Relaxed structures from a DFT study of B on Si's site next to B on Si's site in SiC (P63mc)

They can include metastable forms and reference structures, such as a clean host or a free molecule. Learned potentials proposed many of the starting structures, and made any amorphous part.

A periodic cell (B2C200Si198), relaxed in HSE06:
400
Lattice="15.3638 0 0 -7.6819 13.3055 0 0 0 20.1123" pbc="T T T"
Si 6.143 0.001 -0.001
Si 9.215 0.002 -0.001
Si 12.288 -0.001 0
Si 7.674 2.663 -0.002
Si 10.751 2.661 0
Si -3.065 5.318 0.002
Si 0.021 5.31 0.008
Si 6.128 5.306 0.047
Si 9.214 5.319 0.007
Si -1.52 7.974 0.012
Si 1.582 7.969 0.047
Si 4.573 7.969 0.042
Si 7.667 7.969 0.015
Si 10.756 7.977 0.005
Si -3.07 10.637 0.003
Si 0.006 10.638 0.003
Si 3.072 10.647 0.002
Si 6.137 10.632 0.003
Si 9.214 10.633 0.003
C 3.07 -0.001 1.883
C 6.124 0.033 1.884
C 9.211 0.011 1.885
C 12.287 0.005 1.886
C 1.507 2.613 1.871
C 4.538 2.743 1.872
C 7.67 2.676 1.883
C 10.747 2.666 1.885
C 13.822 2.661 1.884
C 3.304 4.841 1.855
C -3.056 5.322 1.888
C 0.062 5.314 1.891
C 6.054 5.273 1.938
C 9.207 5.323 1.89
C 4.476 7.935 1.948
C -4.608 7.979 1.89
C -1.497 7.973 1.896
C 7.639 7.963 1.898
C -3.069 10.642 1.889
C 0.001 10.647 1.889
C 6.132 10.628 1.888
C 9.211 10.634 1.888
C 3.07 10.661 1.888
C 7.669 13.286 1.883
C 1.666 7.944 1.951
Si -0.024 1.752 2.514
Si 3.054 1.781 2.513
Si 6.124 1.834 2.518
Si 9.206 1.786 2.515
Si 12.283 1.78 2.515
Si -1.513 4.435 2.517
Si 1.572 4.367 2.532
Si 7.647 4.449 2.521
Si 10.753 4.44 2.516
Si -3.057 7.095 2.518
Si 0.067 7.091 2.536
Si 6.072 7.065 2.539
Si 9.202 7.094 2.517
Si 7.669 9.742 2.519
Si -4.61 9.754 2.516
Si -1.53 9.753 2.519
Si 1.549 9.773 2.529
Si 4.591 9.76 2.527
Si -6.152 12.412 2.515
Si -3.077 12.422 2.514
Si -0.007 12.438 2.518
Si 3.067 12.432 2.516
Si 6.132 12.409 2.517
B 4.679 4.542 2.585
B 3.076 7.525 2.663
C 4.627 4.457 4.28
C 3.073 7.162 4.257
C -0.002 1.777 4.404
C 3.069 1.781 4.398
C 6.139 1.792 4.398
C 9.214 1.783 4.406
C 12.289 1.78 4.406
C -1.529 4.439 4.406
C 1.544 4.439 4.399
C 7.687 4.442 4.409
C 10.758 4.441 4.407
C -3.069 7.1 4.408
C 0.004 7.098 4.416
C 6.144 7.104 4.418
C 9.218 7.101 4.408
C -4.609 9.761 4.407
C -1.535 9.762 4.408
C 1.532 9.778 4.412
C 4.609 9.775 4.411
C 7.68 9.761 4.409
C -6.147 12.422 4.405
C -3.075 12.424 4.404
C -0.006 12.432 4.405
C 3.069 12.429 4.407
C 6.143 12.424 4.407
Si 3.103 5.355 4.922
Si -0.001 0.004 5.028
Si 3.071 0.008 5.023
Si 6.138 0.016 5.021
Si 9.214 0.01 5.028
Si 12.289 0.007 5.029
Si -1.537 2.665 5.028
Si 1.539 2.665 5.025
Si 4.604 2.704 4.982
Si 7.679 2.673 5.026
Si 10.753 2.668 5.027
Si -3.069 5.326 5.027
Si 0.007 5.325 5.026
Si 6.135 5.32 5.002
Si 9.219 5.327 5.027
Si -4.609 7.986 5.027
Si -1.534 7.987 5.028
Si 1.542 7.992 5.007
Si 4.608 7.992 5.007
Si 7.679 7.986 5.027
Si -6.147 10.647 5.027
Si -3.074 10.649 5.027
Si -0.005 10.658 5.029
Si 3.071 10.657 5.034
Si 6.146 10.652 5.03
C 3.081 5.348 6.846
C 0 0.005 6.913
C 3.072 0.007 6.908
C 6.143 0.011 6.907
C 9.216 0.007 6.914
C 12.29 0.006 6.914
C -1.537 2.665 6.913
C 1.536 2.668 6.907
C 4.607 2.681 6.883
C 7.68 2.667 6.911
C 10.754 2.666 6.913
C -3.07 5.326 6.913
C 0.004 5.325 6.909
C 6.142 5.325 6.897
C 9.22 5.327 6.913
C -4.608 7.987 6.913
C -1.535 7.988 6.913
C 1.543 7.991 6.897
C 4.603 7.991 6.898
C 7.682 7.988 6.913
C -6.145 10.649 6.913
C -3.073 10.65 6.912
C -0.002 10.653 6.914
C 3.072 10.653 6.917
C 6.146 10.651 6.915
Si 1.537 0.894 7.539
Si 4.606 0.904 7.526
Si 7.68 0.895 7.54
Si 10.754 0.893 7.543
Si 13.827 0.892 7.542
Si 0 3.553 7.539
Si 3.075 3.571 7.509
Si 6.142 3.557 7.53
Si 9.217 3.553 7.541
Si 12.291 3.552 7.542
Si -1.533 6.213 7.54
Si 1.546 6.216 7.518
Si 4.608 6.216 7.52
Si 7.679 6.211 7.533
Si 10.756 6.213 7.542
Si -3.072 8.875 7.542
Si 0.003 8.876 7.534
Si 3.074 8.877 7.537
Si 6.143 8.874 7.535
Si 9.218 8.874 7.542
Si -4.609 11.537 7.54
Si -1.539 11.54 7.54
Si 1.535 11.539 7.543
Si 4.609 11.537 7.544
Si 7.683 11.536 7.543
C 1.536 0.891 9.43
C 4.608 0.895 9.423
C 7.681 0.891 9.432
C 10.754 0.89 9.435
C 13.827 0.89 9.434
C -0.001 3.551 9.43
C 3.073 3.56 9.411
C 6.145 3.552 9.425
C 9.218 3.551 9.433
C 12.291 3.551 9.434
C -1.535 6.212 9.432
C 1.541 6.212 9.418
C 4.608 6.213 9.419
C 7.681 6.211 9.428
C 10.756 6.212 9.434
C -3.072 8.873 9.434
C 0.002 8.873 9.429
C 3.073 8.874 9.43
C 6.144 8.872 9.429
C 9.219 8.873 9.434
C -4.609 11.535 9.432
C -1.537 11.536 9.432
C 1.536 11.535 9.435
C 4.609 11.535 9.435
C 7.682 11.534 9.434
Si 3.074 0.005 10.049
Si 1.539 2.668 10.045
Si 4.607 2.669 10.043
Si 0.004 5.326 10.048
Si 3.074 5.327 10.045
Si 6.144 5.325 10.047
Si 1.538 7.985 10.049
Si 4.609 7.985 10.049
Si 0.001 0.003 10.054
Si 6.143 0.006 10.05
Si 9.217 0.004 10.055
Si 12.291 0.003 10.056
Si -1.536 2.664 10.054
Si 7.68 2.665 10.051
Si 10.754 2.664 10.055
Si -3.072 5.325 10.056
Si 9.218 5.325 10.053
Si -4.608 7.985 10.056
Si -1.534 7.986 10.053
Si 7.681 7.985 10.052
Si -6.145 10.646 10.055
Si -3.073 10.647 10.054
Si 0 10.647 10.053
Si 3.072 10.647 10.055
Si 6.145 10.646 10.054
C 0 -0.001 11.94
C 3.073 0 11.937
C 6.145 0.001 11.938
C 9.217 0.001 11.942
C 12.291 0 11.942
C -1.536 2.663 11.941
C 1.538 2.663 11.934
C 4.608 2.663 11.933
C 7.681 2.663 11.938
C 10.754 2.663 11.942
C -3.071 5.323 11.943
C 0.002 5.324 11.937
C 3.073 5.323 11.934
C 6.145 5.323 11.936
C 9.218 5.324 11.941
C -4.608 7.983 11.944
C -1.535 7.984 11.942
C 1.537 7.983 11.938
C 4.609 7.983 11.938
C 7.682 7.983 11.94
C -6.145 10.644 11.942
C -3.072 10.644 11.942
C 0 10.644 11.941
C 3.072 10.644 11.942
C 6.146 10.643 11.941
Si 0 1.774 12.565
Si 3.073 1.774 12.564
Si 6.145 1.775 12.564
Si 9.217 1.775 12.569
Si 12.291 1.775 12.57
Si -1.534 4.437 12.57
Si 1.538 4.436 12.565
Si 4.609 4.436 12.564
Si 7.681 4.436 12.568
Si 10.755 4.437 12.572
Si -3.071 7.097 12.573
Si 0.002 7.096 12.57
Si 3.073 7.096 12.567
Si 6.145 7.096 12.569
Si 9.218 7.097 12.572
Si -4.609 9.757 12.572
Si -1.536 9.757 12.572
Si 1.536 9.755 12.571
Si 4.609 9.756 12.57
Si 7.682 9.756 12.571
Si -6.145 12.418 12.568
Si -3.073 12.418 12.568
Si -0.001 12.418 12.57
Si 3.072 12.418 12.57
Si 6.145 12.417 12.57
C -0.002 1.77 14.456
C 3.073 1.77 14.456
C 6.147 1.771 14.457
C 9.218 1.773 14.462
C 12.291 1.772 14.462
C -1.533 4.435 14.465
C 1.538 4.432 14.46
C 4.61 4.433 14.458
C 7.682 4.434 14.462
C 10.755 4.435 14.465
C -3.071 7.096 14.467
C 0.002 7.094 14.465
C 3.073 7.093 14.461
C 6.145 7.094 14.463
C 9.218 7.096 14.467
C -4.609 9.755 14.465
C -1.535 9.754 14.466
C 1.537 9.752 14.466
C 4.608 9.753 14.463
C 7.681 9.753 14.466
C -6.146 12.415 14.462
C -3.072 12.415 14.461
C 0 12.414 14.464
C 3.072 12.415 14.463
C 6.144 12.413 14.463
Si -1.536 2.659 15.082
Si 1.534 2.655 15.074
Si 4.611 2.657 15.075
Si 7.681 2.66 15.082
Si 10.754 2.66 15.084
Si -3.071 5.321 15.087
Si 0.005 5.321 15.088
Si 3.075 5.319 15.081
Si 6.145 5.32 15.084
Si 9.217 5.322 15.088
Si -4.609 7.981 15.088
Si -1.533 7.981 15.09
Si 1.538 7.977 15.09
Si 4.609 7.979 15.086
Si 7.68 7.98 15.091
Si -3.072 10.641 15.086
Si 0.001 10.639 15.089
Si 3.073 10.641 15.085
Si 6.144 10.638 15.087
Si 9.218 10.64 15.086
Si -4.609 13.302 15.081
Si -1.536 13.302 15.083
Si 1.536 13.303 15.084
Si 4.608 13.303 15.083
Si 7.68 13.301 15.081
C 1.53 2.649 16.957
C 4.611 2.653 16.96
C 7.68 2.659 16.969
C 10.754 2.659 16.97
C 13.827 2.657 16.969
C -3.069 5.32 16.974
C 0.01 5.319 16.981
C 3.078 5.314 16.97
C 6.145 5.318 16.971
C 9.217 5.32 16.976
C -4.608 7.98 16.976
C -1.529 7.979 16.981
C 1.542 7.971 16.982
C 4.607 7.976 16.973
C 7.677 7.976 16.982
C -3.071 10.638 16.974
C 0.002 10.635 16.979
C 3.072 10.64 16.972
C 6.142 10.634 16.977
C 9.217 10.637 16.973
C -4.609 13.298 16.968
C -1.536 13.3 16.97
C 1.535 13.302 16.97
C 4.607 13.301 16.97
C 7.678 13.297 16.967
Si 1.533 0.876 17.591
Si 4.608 0.882 17.596
Si 7.681 0.885 17.598
Si 10.753 0.885 17.599
Si 13.826 0.882 17.597
Si 0 3.541 17.596
Si 3.068 3.532 17.572
Si 6.143 3.546 17.598
Si 9.217 3.546 17.6
Si 12.291 3.545 17.599
Si -1.529 6.204 17.607
Si 1.552 6.198 17.619
Si 4.613 6.203 17.604
Si 7.676 6.201 17.614
Si 10.756 6.205 17.604
Si -3.069 8.864 17.606
Si 0.011 8.859 17.617
Si 3.075 8.865 17.605
Si 6.137 8.859 17.615
Si 9.215 8.862 17.607
Si -4.609 11.524 17.6
Si -1.535 11.526 17.602
Si 1.537 11.529 17.601
Si 4.608 11.527 17.601
Si 7.679 11.522 17.6
C 1.53 0.868 19.483
C 4.606 0.883 19.493
C 7.679 0.887 19.49
C 10.753 0.886 19.491
C 13.825 0.882 19.489
C 0 3.539 19.488
C 3.062 3.508 19.45
C 6.136 3.545 19.489
C 9.214 3.546 19.491
C 12.291 3.545 19.491
C -1.519 6.2 19.5
C 1.577 6.185 19.536
C 4.614 6.202 19.499
C 7.669 6.195 19.511
C 10.758 6.203 19.496
C -3.063 8.861 19.5
C 0.027 8.851 19.519
C 3.075 8.873 19.494
C 6.123 8.851 19.516
C 9.211 8.858 19.5
C -4.61 11.521 19.493
C -1.533 11.526 19.496
C 1.536 11.532 19.493
C 4.608 11.53 19.493
C 7.676 11.517 19.492
Si 1.527 2.637 20.097
Si 4.598 2.667 20.102
Si 13.825 2.656 20.11
Si 3.129 5.261 20.104
Si -4.612 13.297 20.11
Si 7.674 13.291 20.109

A periodic cell (B2C200Si198, charge -1, net moment 1 μB), relaxed in HSE06:
400
Lattice="15.3638 0 0 -7.6819 13.3055 0 0 0 20.1123" pbc="T T T"
Si 3.075 0.001 0.005
Si 6.144 0.002 0.005
Si 9.216 0.002 0.001
Si 12.291 0.001 0.001
Si -1.533 2.662 0.001
Si 1.542 2.658 0.001
Si 4.61 2.677 0.04
Si 7.676 2.663 0.003
Si 10.753 2.662 0.001
Si -3.07 5.321 0.002
Si 0.016 5.32 0.009
Si 3.107 5.303 0.037
Si 6.121 5.307 0.049
Si 9.209 5.32 0.007
Si -1.524 7.978 0.01
Si 1.573 7.969 0.045
Si 4.575 7.968 0.043
Si 7.665 7.97 0.015
Si 10.752 7.979 0.005
Si -3.072 10.641 0.004
Si 0.005 10.638 0.005
Si 3.072 10.646 0.002
Si 6.139 10.635 0.004
Si 9.215 10.638 0.004
Si 7.681 13.301 0
C 3.077 0.009 1.888
C 6.142 0.009 1.888
C 9.217 0.005 1.886
C 12.291 0.004 1.886
C 1.531 2.646 1.882
C -1.534 2.663 1.886
C 4.611 2.749 1.919
C 7.681 2.663 1.884
C 10.754 2.663 1.886
C 3.215 5.072 1.886
C -3.068 5.321 1.887
C 0.033 5.322 1.89
C 6.041 5.26 1.927
C 9.199 5.318 1.889
C 1.658 7.94 1.945
C 4.48 7.937 1.942
C -1.506 7.976 1.894
C 7.635 7.96 1.896
C 10.75 7.978 1.89
C -3.071 10.641 1.889
C 0.007 10.638 1.889
C 6.133 10.631 1.888
C 9.211 10.637 1.889
C 3.072 10.656 1.887
C 7.677 13.297 1.885
Si 0.001 1.77 2.513
Si 3.096 1.808 2.509
Si 6.126 1.81 2.511
Si 9.211 1.782 2.513
Si 12.292 1.78 2.514
Si -1.519 4.44 2.514
Si 1.58 4.426 2.519
B 4.624 4.432 2.513
Si 7.629 4.439 2.511
Si 10.746 4.439 2.514
Si 6.059 7.044 2.526
Si -3.062 7.095 2.515
Si 0.059 7.092 2.528
Si 9.195 7.09 2.514
Si 4.591 9.746 2.521
Si 7.667 9.74 2.515
Si -4.612 9.754 2.514
Si -1.53 9.753 2.516
Si 1.552 9.754 2.522
Si -6.144 12.42 2.514
Si -3.072 12.423 2.513
Si -0.001 12.424 2.515
Si 3.071 12.426 2.514
Si 6.14 12.412 2.515
B 3.075 7.431 2.63
C 4.614 4.439 4.273
C 3.071 7.147 4.261
C 0.001 1.777 4.405
C 3.071 1.778 4.402
C 6.146 1.779 4.403
C 9.218 1.778 4.406
C 12.291 1.778 4.406
C -1.534 4.438 4.406
C 1.535 4.44 4.399
C 7.681 4.435 4.404
C 10.754 4.438 4.406
C -3.072 7.098 4.407
C 0.001 7.097 4.413
C 6.139 7.096 4.411
C 9.214 7.097 4.406
C -4.61 9.758 4.406
C -1.536 9.76 4.408
C 1.534 9.771 4.409
C 4.609 9.77 4.408
C 7.679 9.757 4.407
C -6.146 12.42 4.405
C -3.074 12.421 4.405
C -0.002 12.425 4.406
C 3.072 12.425 4.407
C 6.145 12.422 4.407
Si 3.104 5.345 4.911
Si 0.001 0.004 5.024
Si 3.073 0.01 5.02
Si 6.142 0.012 5.021
Si 9.216 0.006 5.025
Si 12.291 0.004 5.026
Si -1.534 2.664 5.024
Si 1.543 2.669 5.018
Si 4.607 2.701 4.978
Si 7.677 2.667 5.021
Si 10.753 2.665 5.024
Si -3.072 5.323 5.024
Si 0.007 5.323 5.023
Si 6.116 5.307 4.983
Si 9.21 5.321 5.021
Si -1.534 7.984 5.024
Si 1.548 7.984 4.998
Si 4.6 7.982 4.997
Si 7.671 7.979 5.02
Si 10.751 7.983 5.023
Si -3.074 10.648 5.024
Si 6.144 10.648 5.025
Si 9.215 10.645 5.024
Si -0.001 10.652 5.026
Si 3.072 10.651 5.028
C 3.079 5.342 6.848
C 0 0.003 6.912
C 3.072 0.004 6.909
C 6.144 0.005 6.91
C 9.217 0.004 6.913
C 12.291 0.004 6.914
C -1.536 2.664 6.912
C 1.536 2.667 6.906
C 4.608 2.674 6.887
C 7.681 2.663 6.911
C 10.754 2.664 6.913
C -3.073 5.324 6.912
C 0.001 5.325 6.909
C 6.139 5.32 6.891
C 9.217 5.324 6.91
C -4.61 7.985 6.912
C -1.536 7.986 6.912
C 1.542 7.986 6.894
C 4.602 7.987 6.894
C 7.679 7.984 6.909
C -6.147 10.646 6.912
C -3.074 10.647 6.912
C -0.001 10.649 6.913
C 6.145 10.648 6.913
C 3.072 10.65 6.914
Si 1.538 0.894 7.536
Si 4.607 0.901 7.525
Si 7.679 0.892 7.538
Si 10.754 0.89 7.54
Si 13.828 0.89 7.54
Si 0.002 3.552 7.536
Si 3.077 3.568 7.506
Si 6.14 3.554 7.526
Si 9.215 3.551 7.538
Si 12.291 3.551 7.54
Si -1.534 6.211 7.538
Si 1.547 6.211 7.514
Si 4.606 6.21 7.514
Si 7.673 6.207 7.527
Si 10.752 6.21 7.538
Si -3.073 8.872 7.539
Si 0.004 8.871 7.531
Si 3.073 8.872 7.532
Si 6.14 8.87 7.53
Si 9.215 8.871 7.538
Si -4.61 11.536 7.538
Si -1.538 11.537 7.539
Si 1.535 11.535 7.54
Si 4.609 11.534 7.54
Si 7.682 11.534 7.54
C 1.536 0.89 9.43
C 4.608 0.893 9.424
C 7.681 0.889 9.432
C 10.754 0.889 9.434
C 13.827 0.889 9.434
C 9.218 3.55 9.432
C 12.291 3.55 9.433
C -0.001 3.55 9.43
C 3.073 3.557 9.412
C 6.145 3.55 9.425
C -1.536 6.211 9.432
C 1.54 6.211 9.417
C 4.608 6.211 9.418
C 7.679 6.209 9.425
C 10.754 6.211 9.433
C -3.073 8.872 9.433
C 0.002 8.871 9.427
C 3.072 8.873 9.428
C 6.143 8.871 9.427
C 9.217 8.871 9.432
C -4.61 11.533 9.432
C -1.538 11.534 9.432
C 1.536 11.534 9.434
C 4.609 11.534 9.434
C 7.682 11.533 9.433
Si 3.073 0.004 10.049
Si 6.143 0.004 10.05
Si 1.54 2.667 10.044
Si 4.607 2.667 10.043
Si 7.679 2.664 10.05
Si 0.004 5.325 10.047
Si 3.074 5.326 10.043
Si 6.142 5.324 10.045
Si 1.538 7.983 10.046
Si 4.608 7.982 10.046
Si 7.679 7.983 10.049
Si 0.001 0.002 10.053
Si 9.217 0.002 10.054
Si 12.291 0.002 10.054
Si -1.536 2.664 10.053
Si 10.754 2.663 10.054
Si -3.073 5.324 10.053
Si 9.216 5.324 10.051
Si -4.61 7.984 10.053
Si -1.535 7.985 10.051
Si -6.146 10.645 10.053
Si -3.073 10.646 10.053
Si -0.001 10.645 10.052
Si 3.072 10.645 10.052
Si 6.145 10.644 10.052
C 0 0 11.94
C 3.073 0.001 11.938
C 6.144 0.001 11.939
C 9.217 0.001 11.941
C 12.291 0.001 11.941
C -1.536 2.663 11.94
C 1.538 2.663 11.935
C 4.608 2.663 11.934
C 7.681 2.662 11.938
C 10.754 2.662 11.941
C -3.073 5.323 11.942
C 0.002 5.324 11.937
C 3.073 5.323 11.934
C 6.144 5.323 11.935
C 9.217 5.324 11.94
C -4.61 7.984 11.942
C -1.536 7.984 11.94
C 1.536 7.983 11.937
C 4.609 7.983 11.936
C 7.681 7.983 11.938
C -6.146 10.644 11.941
C -3.073 10.645 11.941
C -0.001 10.644 11.94
C 3.072 10.644 11.94
C 6.145 10.644 11.94
Si 0.001 1.775 12.567
Si 3.073 1.775 12.566
Si 6.144 1.775 12.566
Si 9.217 1.775 12.569
Si 12.291 1.775 12.57
Si -1.535 4.437 12.569
Si 1.538 4.436 12.567
Si 4.608 4.436 12.566
Si 7.68 4.436 12.568
Si 10.754 4.437 12.57
Si -3.072 7.098 12.571
Si 0.001 7.097 12.569
Si 3.073 7.096 12.567
Si 6.144 7.096 12.568
Si 9.217 7.097 12.571
Si -4.609 9.758 12.571
Si -1.536 9.757 12.571
Si 1.536 9.756 12.569
Si 4.609 9.756 12.569
Si 7.681 9.756 12.57
Si -6.145 12.419 12.569
Si -3.073 12.419 12.569
Si -0.001 12.418 12.57
Si 3.072 12.418 12.57
Si 6.146 12.418 12.57
C 0 1.773 14.46
C 3.073 1.773 14.459
C 6.145 1.773 14.459
C 9.218 1.774 14.462
C 12.291 1.774 14.462
C -1.534 4.436 14.463
C 1.537 4.435 14.46
C 4.609 4.434 14.459
C 7.681 4.435 14.461
C 10.754 4.436 14.463
C -3.072 7.097 14.465
C 0.001 7.096 14.463
C 3.073 7.095 14.461
C 6.145 7.095 14.461
C 9.217 7.097 14.465
C -4.609 9.757 14.464
C -1.536 9.756 14.464
C 1.536 9.755 14.463
C 4.609 9.755 14.462
C 7.681 9.755 14.464
C -6.145 12.417 14.463
C -3.073 12.417 14.462
C -0.001 12.416 14.464
C 3.072 12.417 14.462
C 6.145 12.416 14.463
Si 3.074 0 15.086
Si 6.145 0 15.086
Si 9.218 -0.001 15.085
Si 12.291 -0.001 15.084
Si -1.535 2.661 15.084
Si 1.537 2.66 15.083
Si 4.609 2.66 15.084
Si 7.68 2.661 15.085
Si 10.754 2.661 15.084
Si -3.072 5.322 15.087
Si 0.004 5.322 15.089
Si 3.074 5.321 15.087
Si 6.144 5.321 15.087
Si 9.216 5.322 15.088
Si -4.61 7.983 15.088
Si -1.534 7.983 15.09
Si 1.538 7.98 15.089
Si 4.608 7.981 15.087
Si 7.679 7.981 15.091
Si -3.073 10.643 15.087
Si 0 10.641 15.089
Si 3.073 10.643 15.085
Si 6.144 10.641 15.088
Si 9.218 10.643 15.087
Si -7.682 13.304 15.084
C 9.218 -0.001 16.97
C 12.291 -0.001 16.97
C -1.535 2.66 16.969
C 1.536 2.658 16.967
C 4.61 2.658 16.966
C 7.68 2.66 16.97
C 10.755 2.661 16.97
C -3.071 5.322 16.972
C 0.006 5.322 16.977
C 3.076 5.318 16.971
C 6.143 5.32 16.971
C 9.215 5.322 16.974
C -1.532 7.982 16.978
C 1.54 7.977 16.976
C 4.606 7.979 16.971
C 7.676 7.979 16.98
C 10.754 7.982 16.975
C -3.072 10.642 16.973
C 0.001 10.638 16.977
C 3.072 10.642 16.971
C 6.143 10.638 16.975
C 9.217 10.641 16.973
C -4.608 13.304 16.972
C -1.537 13.304 16.973
C 7.681 13.302 16.97
Si 1.537 0.884 17.601
Si 4.609 0.89 17.609
Si 7.681 0.887 17.602
Si 10.754 0.887 17.6
Si 13.828 0.886 17.6
Si 0.003 3.546 17.602
Si 3.076 3.543 17.601
Si 6.142 3.548 17.607
Si 9.216 3.547 17.602
Si 12.292 3.547 17.6
Si -1.532 6.207 17.606
Si 1.548 6.204 17.619
Si 4.609 6.206 17.611
Si 7.674 6.203 17.615
Si 10.753 6.207 17.604
Si -3.071 8.867 17.606
Si 0.01 8.863 17.616
Si 3.073 8.867 17.606
Si 6.136 8.862 17.616
Si 9.214 8.866 17.607
Si -4.609 11.529 17.604
Si -1.535 11.529 17.604
Si 1.537 11.53 17.602
Si 4.608 11.53 17.601
Si 7.68 11.527 17.602
C 1.535 0.881 19.49
C 4.61 0.893 19.502
C 7.681 0.887 19.491
C 10.754 0.887 19.491
C 13.828 0.886 19.49
C 0.003 3.546 19.491
C 3.075 3.535 19.482
C 6.142 3.546 19.491
C 9.217 3.546 19.491
C 12.292 3.547 19.491
C -1.528 6.205 19.496
C 1.56 6.2 19.518
C 4.61 6.209 19.496
C 7.667 6.198 19.507
C 10.753 6.205 19.495
C -3.068 8.864 19.498
C 0.021 8.857 19.515
C 3.073 8.875 19.492
C 6.125 8.858 19.514
C 9.209 8.862 19.499
C -4.61 11.527 19.495
C -1.534 11.527 19.495
C 1.537 11.532 19.492
C 4.608 11.532 19.492
C 7.677 11.525 19.493
